Relaxed surfaces of Sr2IrSi (Pnma)

Miller indices refer to the conventional cell with roughly a = 11.1 Å, b = 4.1 Å, c = 9.5 Å. A slab's termination, or an adsorbate's site, needn't be the most stable one. Unless it was free, the lattice is the bulk crystal's, which may come from another functional.

A (100) slab (4 Ir, 4 Si and 8 Sr atoms), relaxed in r2SCAN:
16
Lattice="4.2749 0 0 0 9.7314 0 0 0 24.0719" pbc="T T F"
Sr 1.069 3.745 7.75
Sr 1.069 8.415 7.805
Si 3.206 1.175 8.789
Ir 3.206 6.076 8.99
Ir 1.069 1.221 9.708
Si 1.069 6.073 9.907
Sr 3.206 3.614 10.827
Sr 3.206 8.537 10.979
Sr 1.069 1.194 13.093
Sr 1.069 6.117 13.245
Si 3.206 3.658 14.165
Ir 3.206 8.51 14.364
Ir 1.069 3.655 15.082
Si 1.069 8.556 15.283
Sr 3.206 1.316 16.267
Sr 3.206 5.987 16.322

A (301) slab (16 Ir, 16 Si and 32 Sr atoms), relaxed in r2SCAN with the first 26 atoms held:
64
Lattice="4.2749 0 0 0 31.0912 0 0 0 29.0438" pbc="T T F"
Ir 1.069 11.468 12.005
Si 3.206 29.612 11.992
Sr 3.206 8.832 12.121
Sr 1.069 19.074 12.544
Ir 3.206 16.344 12.838
Ir 1.069 29.344 12.859
Sr 3.206 26.614 13.152
Sr 1.069 5.764 13.576
Ir 3.206 3.129 13.692
Si 1.069 16.076 13.705
Sr 3.206 13.362 13.993
Sr 1.069 23.545 14.394
Si 1.069 2.774 14.527
Si 3.206 20.96 14.517
Sr 3.206 0.189 14.649
Sr 1.069 10.372 15.051
Si 3.206 7.659 15.339
Ir 1.069 20.605 15.352
Sr 3.206 17.97 15.468
Sr 1.069 28.212 15.891
Ir 1.069 7.39 16.206
Ir 3.206 25.482 16.185
Sr 3.206 4.66 16.5
Sr 1.069 14.902 16.923
Ir 3.206 12.267 17.039
Si 1.069 25.213 17.052
Sr 1.069 5.513 7.654
Si 3.206 3.066 7.862
Sr 3.206 0.113 8.433
Sr 1.069 23.282 8.476
Ir 1.069 2.478 8.639
Si 3.206 20.783 8.685
Sr 1.069 9.91 9.236
Ir 1.069 20.288 9.518
Ir 3.206 7.292 9.555
Sr 3.206 17.859 9.606
Sr 1.069 27.663 10.105
Si 1.069 6.965 10.417
Ir 3.206 25.08 10.458
Sr 3.206 4.308 10.69
Sr 1.069 14.427 10.973
Si 3.206 11.816 11.16
Si 1.069 24.731 11.293
Sr 3.206 22.181 11.41
Sr 1.069 1.213 11.654
Sr 3.206 22.522 17.39
Sr 1.069 1.553 17.634
Si 3.206 30.095 17.75
Si 1.069 11.918 17.884
Sr 3.206 9.307 18.071
Sr 1.069 19.427 18.354
Si 3.206 16.769 18.627
Ir 1.069 29.745 18.585
Sr 3.206 27.162 18.939
Sr 1.069 5.876 19.438
Ir 3.206 3.446 19.526
Ir 1.069 16.442 19.489
Sr 3.206 13.825 19.807
Si 1.069 2.952 20.358
Ir 3.206 21.256 20.405
Sr 3.206 0.453 20.568
Sr 1.069 23.622 20.61
Si 1.069 20.668 21.182
Sr 3.206 18.221 21.39

A (201) slab (12 Ir, 12 Si and 24 Sr atoms), relaxed in r2SCAN with the first 18 atoms held:
48
Lattice="4.2749 0 0 0 22.2073 0 0 0 29.1118" pbc="T T F"
Si 1.069 14.502 12.039
Si 3.206 5.934 12.386
Sr 1.069 8.661 12.511
Sr 3.206 2.795 13.082
Ir 1.069 5.538 13.203
Si 3.206 19.208 13.578
Sr 1.069 21.782 13.847
Sr 3.206 16.108 14.068
Ir 1.069 18.731 14.351
Ir 3.206 10.234 14.761
Sr 1.069 12.856 15.044
Sr 3.206 7.183 15.265
Si 1.069 9.757 15.533
Ir 3.206 1.219 15.909
Sr 1.069 3.962 16.03
Sr 3.206 20.304 16.601
Si 1.069 0.823 16.726
Si 3.206 14.463 17.073
Si 3.206 19.946 7.773
Sr 1.069 0.226 7.95
Sr 3.206 16.924 8.252
Ir 1.069 19.328 8.519
Si 3.206 10.88 9.056
Sr 1.069 13.323 9.088
Sr 3.206 7.893 9.19
Ir 1.069 10.191 9.722
Ir 3.206 1.679 10.201
Sr 1.069 4.257 10.234
Sr 3.206 20.876 10.687
Si 1.069 1.195 10.968
Ir 3.206 14.969 11.163
Sr 1.069 17.641 11.331
Sr 3.206 11.855 11.98
Sr 1.069 17.11 17.132
Sr 3.206 11.324 17.781
Ir 1.069 13.996 17.949
Si 3.206 5.563 18.144
Sr 1.069 8.089 18.425
Sr 3.206 2.501 18.877
Ir 1.069 5.079 18.911
Ir 3.206 18.774 19.39
Sr 1.069 21.072 19.922
Sr 3.206 15.641 20.024
Si 1.069 18.085 20.056
Ir 3.206 9.637 20.593
Sr 1.069 12.041 20.86
Sr 3.206 6.531 21.162
Si 1.069 9.019 21.339
